Relaxed structures: I41/amd YSi2(001) on Fm-3m Pd(100)

1 cell of YSi2(001) on 2 of Pd(100), with [100] along [001]; the film is strained by −1.4% and −1.4% in the plane and +2.1% along its normal. The learned potential PET-MAD placed the film on the substrate, for up to three pairs of terminations. DFT then relaxed up to 6 Å on each side of the interface, with the rest of the substrate held and the rest of the film rigid, and the same atoms of each slab alone.

The interface (12 Pd, 8 Si and 4 Y atoms), relaxed in r2SCAN+rVV10:
24
Lattice="2.7557 2.7557 0 -2.7557 2.7557 0 0 0 38.4" pbc="T T F"
Pd -1.376 1.379 7.116
Pd -1.376 4.134 7.116
Pd -2.755 2.756 9.036
Pd 0.001 2.756 9.036
Pd -1.377 1.379 10.968
Pd 1.379 1.379 10.968
Pd -2.754 2.756 12.902
Pd 0.002 2.756 12.904
Pd -1.376 1.378 14.863
Pd -1.376 4.134 14.855
Pd -2.753 2.755 16.879
Pd 0.003 2.755 16.872
Si -1.375 1.377 18.157
Y -1.375 4.133 19.444
Si -1.375 1.377 20.505
Si 0.005 2.754 21.832
Y -2.75 2.754 23.035
Si 0.005 2.753 24.255
Si -1.366 4.138 25.555
Y -1.367 1.383 26.685
Si -1.366 4.137 27.886
Si -2.75 2.761 29.169
Y 0.009 2.757 30.352
Si -2.75 2.753 31.464

The strained slab of I41/amd YSi2(001) alone (8 Si and 4 Y atoms), relaxed in r2SCAN+rVV10:
12
Lattice="2.7557 2.7557 0 -2.7557 2.7557 0 0 0 26.88" pbc="T T F"
Si -1.372 1.375 6.817
Y -1.373 4.131 7.924
Si -1.373 1.377 9.098
Si 0.009 2.752 10.414
Y -2.746 2.752 11.633
Si 0.009 2.75 12.784
Si -1.363 4.136 14.084
Y -1.364 1.38 15.214
Si -1.363 4.134 16.415
Si -2.746 2.759 17.698
Y 0.012 2.754 18.882
Si -2.746 2.75 19.994
